Relaxed surfaces of MgAu14In (Amm2)

Miller indices refer to the conventional cell with roughly a = 9.5 Å, b = 6.5 Å, c = 9.5 Å. A slab's termination, or an adsorbate's site, needn't be the most stable one. Unless it was free, the lattice is the bulk crystal's, which may come from another functional.

A (010) slab (56 Au, 4 In and 4 Mg atoms), relaxed in r2SCAN:
64
Lattice="9.3186 0 0 0 9.5556 0 0 0 27.2179" pbc="T T F"
Au 0 7.853 7.536
Au 2.309 6.411 7.728
Au 7.009 6.411 7.728
Au 4.659 7.842 7.755
Au 2.311 9.215 8.042
Au 7.008 9.215 8.042
Au 4.659 5.112 8.303
In 0 1.054 8.423
Mg 0 5.38 8.634
Au 2.296 3.882 8.906
Au 7.022 3.882 8.906
Au 4.659 0.768 8.959
Au 2.264 1.409 10.271
Au 7.055 1.409 10.271
Au 0 3.137 10.279
Au 4.659 3.154 10.349
Au 0 7.911 10.471
Au 2.324 6.247 10.566
Au 6.995 6.247 10.566
Au 4.659 7.899 10.606
Mg 0 0.822 11.938
Au 4.659 0.857 12.039
Au 2.345 3.678 12.042
Au 6.974 3.678 12.042
In 0 5.473 11.989
Au 4.659 5.451 12.014
Au 2.262 8.702 11.956
Au 7.056 8.702 11.956
Au 4.659 7.951 13.523
Au 0 3.111 13.6
Au 2.287 6.148 13.564
Au 7.032 6.148 13.564
Au 0 7.888 13.618
Au 2.287 1.37 13.654
Au 7.032 1.37 13.654
Au 4.659 3.173 13.695
In 0 0.695 15.229
Au 4.659 0.673 15.204
Au 4.659 5.635 15.179
Au 2.345 8.456 15.176
Au 6.974 8.456 15.176
Au 2.262 3.924 15.262
Au 7.056 3.924 15.262
Mg 0 5.6 15.28
Au 4.659 3.121 16.612
Au 2.324 1.47 16.652
Au 6.995 1.47 16.652
Au 0 3.133 16.747
Au 2.264 6.186 16.947
Au 7.055 6.186 16.947
Au 0 7.915 16.939
Au 4.659 7.932 16.869
Au 4.659 5.546 18.259
Au 2.296 8.66 18.312
Au 7.022 8.66 18.312
Mg 0 0.602 18.584
In 0 5.832 18.795
Au 4.659 0.334 18.915
Au 2.311 4.437 19.176
Au 7.008 4.437 19.176
Au 2.309 1.633 19.49
Au 7.009 1.633 19.49
Au 4.659 3.065 19.463
Au 0 3.075 19.682

A (010) slab (56 Au, 4 In and 4 Mg atoms), relaxed in r2SCAN with the first 32 atoms held:
64
Lattice="9.3186 0 0 0 9.5556 0 0 0 25.5867" pbc="T T F"
Au 4.659 2.408 10.378
Au 2.298 5.366 10.37
Au 7.02 5.366 10.37
Au 0 7.148 10.37
Au 2.298 0.588 10.464
Au 7.02 0.588 10.464
Au 0 2.37 10.464
Au 4.659 7.186 10.456
Au 4.659 0.03 12.017
Au 2.362 3.001 12.017
Au 6.957 3.001 12.017
In 0 4.814 12.017
Au 4.659 4.783 12.017
Au 2.28 7.751 12.017
Au 7.039 7.751 12.017
Mg 0 9.519 12.017
Au 2.298 0.588 13.57
Au 7.02 0.588 13.57
Au 0 2.37 13.57
Au 4.659 7.186 13.578
Au 4.659 2.408 13.656
Au 2.298 5.366 13.664
Au 7.02 5.366 13.664
Au 0 7.148 13.664
In 0 0.036 15.217
Au 4.659 0.005 15.217
Au 2.28 2.973 15.217
Au 7.039 2.973 15.217
Mg 0 4.741 15.217
Au 4.659 4.808 15.217
Au 2.362 7.778 15.217
Au 6.957 7.778 15.217
Au 0 2.299 7.222
Au 0 6.94 7.245
Au 2.36 0.749 7.32
Au 6.959 0.749 7.32
Au 2.343 5.486 7.321
Au 6.976 5.486 7.321
Au 4.659 2.328 7.38
Au 4.659 7.111 7.4
Mg 0 4.704 8.648
In 0 9.522 8.64
Au 2.25 3.098 8.74
Au 7.069 3.098 8.74
Au 2.292 7.87 8.719
Au 7.027 7.87 8.719
Au 4.659 4.728 8.784
Au 4.659 9.508 8.815
Au 2.247 5.401 16.724
Au 7.071 5.401 16.724
Au 4.659 2.31 16.807
Au 4.659 7.065 16.822
Au 2.282 0.616 16.891
Au 7.037 0.616 16.891
Au 0 2.088 17.29
Au 0 6.506 17.852
Au 4.659 9.412 18.223
Au 2.38 3.104 18.284
Au 6.939 3.104 18.284
Au 4.659 4.683 18.261
Au 2.346 7.793 18.299
Au 6.973 7.793 18.299
Mg 0 9.178 18.435
In 0 4.15 19.258

A (111) slab (42 Au, 3 In and 3 Mg atoms), relaxed in r2SCAN with the first 16 atoms held:
48
Lattice="5.7503 0 0 2.1891 10.729 0 0 0 26.2318" pbc="T T F"
Au 1.084 1.342 11.788
In 3.94 1.308 11.849
Au 2.164 6.674 11.846
Au 5.027 6.693 11.813
Au 2.565 3.83 12.066
Au 5.446 3.859 12.143
Au 3.688 9.246 12.139
Au 6.587 9.21 12.165
Mg 0.03 0.01 14.123
Au 3.965 5.363 14.143
Au 1.1 5.343 14.178
Au 5.106 10.715 14.166
Au 1.499 2.478 14.399
Au 4.398 2.473 14.443
Au 2.565 7.931 14.407
Au 5.446 7.85 14.421
In 6.275 3.928 6.908
Au 3.388 3.879 7.205
Au 4.605 9.243 7.361
Au 7.475 9.219 7.369
Au 0.935 1.054 7.497
Au 3.759 1.06 7.511
Au 1.984 6.369 7.497
Au 4.844 6.387 7.476
Mg 2.27 2.621 9.422
Au 5.197 2.646 9.389
Au 6.198 7.908 9.537
Au 3.328 7.919 9.558
Au 6.625 5.046 9.847
Au 3.731 5.067 9.829
Au 7.66 10.517 9.862
Au 4.79 10.552 9.866
Au 6.819 9.466 16.332
Au 2.805 4.101 16.366
Au 5.677 4.081 16.377
In 3.922 9.406 16.474
Au 0.39 1.227 16.72
Au 3.27 1.245 16.785
Au 1.593 6.683 16.809
Au 4.517 6.687 16.883
Au 1.776 2.775 18.749
Au 4.655 2.758 18.765
Au 6.096 5.258 18.945
Au 2.93 8.139 18.905
Au 3.216 5.271 18.965
Mg 5.823 8.11 18.998
Au 4.334 10.578 19.026
Au 7.184 10.554 18.99

A (011) slab (42 Au, 3 In and 3 Mg atoms), relaxed in r2SCAN with the first 20 atoms held:
48
Lattice="5.7503 0 0 0 9.3186 0 0 0 30.3442" pbc="T T F"
Au 2.565 2.298 12.487
Au 5.446 2.362 12.539
Au 2.565 7.02 12.487
Au 5.446 6.957 12.539
Au 1.084 0 13.479
In 3.94 0 13.549
Au 3.965 4.659 13.531
Au 1.1 4.659 13.572
Au 1.499 2.28 15.183
Au 4.398 2.298 15.224
Au 1.499 7.039 15.183
Au 4.398 7.02 15.224
Mg 0.03 0 16.167
Au 2.917 0 16.216
Au 2.837 4.659 16.165
Au 5.725 4.659 16.204
Au 0.376 2.298 17.805
Au 0.376 7.02 17.805
Au 3.257 2.362 17.857
Au 3.257 6.957 17.857
Au 2.169 7.1 7.48
Au 5.066 7.106 7.47
In 0.679 0.242 7.769
Au 3.545 0.097 8.171
Au 0.733 4.828 8.345
Au 3.606 4.825 8.353
Au 0.875 2.357 9.584
Au 3.733 2.382 9.676
Au 3.812 7.156 10.042
Au 0.949 7.152 10.068
Mg 2.31 0.162 10.736
Au 5.239 0.179 10.736
Au 2.224 4.613 10.908
Au 5.105 4.609 10.884
Au 4.678 9.241 18.749
Au 1.794 4.719 18.841
Au 4.687 4.772 18.855
In 1.773 8.716 19.494
Au 1.825 2.112 20.21
Au 4.721 2.301 20.236
Au 3.249 7.347 21.624
Au 1.827 4.923 21.694
Au 4.696 4.936 21.657
Au 0.403 7.337 21.66
Au 4.706 0.267 22.266
Mg 1.835 0.262 22.483
Au 0.415 2.64 22.619
Au 3.247 2.64 22.606

A (211) slab (56 Au, 4 In and 4 Mg atoms), relaxed in r2SCAN with the first 24 atoms held:
64
Lattice="5.7503 0 0 4.3782 14.1398 0 0 0 27.7441" pbc="T T F"
Au 3.688 6.257 11.742
Au 6.587 6.238 11.783
Au 8.776 13.349 11.83
Au 5.877 13.393 11.817
Au 1.084 2.037 12.408
Au 6.154 9.067 12.443
In 3.94 1.984 12.454
Au 3.289 9.037 12.469
Au 2.565 4.297 13.483
Au 7.636 11.327 13.517
Au 4.754 11.409 13.531
Au 5.446 4.3 13.565
Mg 0.03 0.015 14.18
Au 5.027 7.086 14.179
Au 7.914 7.057 14.204
Au 7.296 14.118 14.212
Au 1.499 2.258 15.246
Au 4.398 2.239 15.287
Au 3.688 9.393 15.321
Au 6.587 9.35 15.334
Au 3.965 5.068 15.947
Au 9.024 12.178 15.912
Au 6.851 5.038 15.974
In 6.129 12.125 15.959
Mg 3.528 8.287 7.54
Au 6.401 8.172 7.627
Au 0.884 0.733 7.69
Au 3.734 0.762 7.707
Au 2.379 3.223 7.867
Au 5.011 10.503 7.895
Au 7.888 10.511 7.884
Au 5.271 3.135 7.967
Au 2.231 5.905 8.07
In 5.08 5.777 8.362
Au 9.391 12.734 8.838
Au 6.523 12.759 8.932
Au 5.322 1.214 10.134
Au 2.454 1.359 10.104
Au 4.94 8.127 10.067
Au 7.873 8.064 10.057
Mg 2.228 4.206 10.423
Au 5.14 4.071 10.677
Au 7.716 10.914 10.703
Au 4.843 10.967 10.716
Au 0.467 0.293 16.984
Au 2.513 7.378 17.002
Au 3.349 0.272 17.054
Au 5.388 7.369 17.053
Au 2.575 3.173 17.643
Au 5.161 10.162 17.625
Au 5.442 3.244 17.674
Mg 8.041 10.027 17.713
Au 3.882 5.58 18.91
Au 6.767 5.565 18.924
Au 8.126 12.487 19.208
Au 5.245 12.508 19.258
Au 2.318 0.72 19.631
Au 5.205 0.727 19.614
Au 8.141 7.827 19.831
In 5.274 7.758 20.013
Au 0.987 3.061 20.125
Au 3.849 3.06 20.111
Au 3.778 10.211 20.057
Au 6.681 10.212 20.065
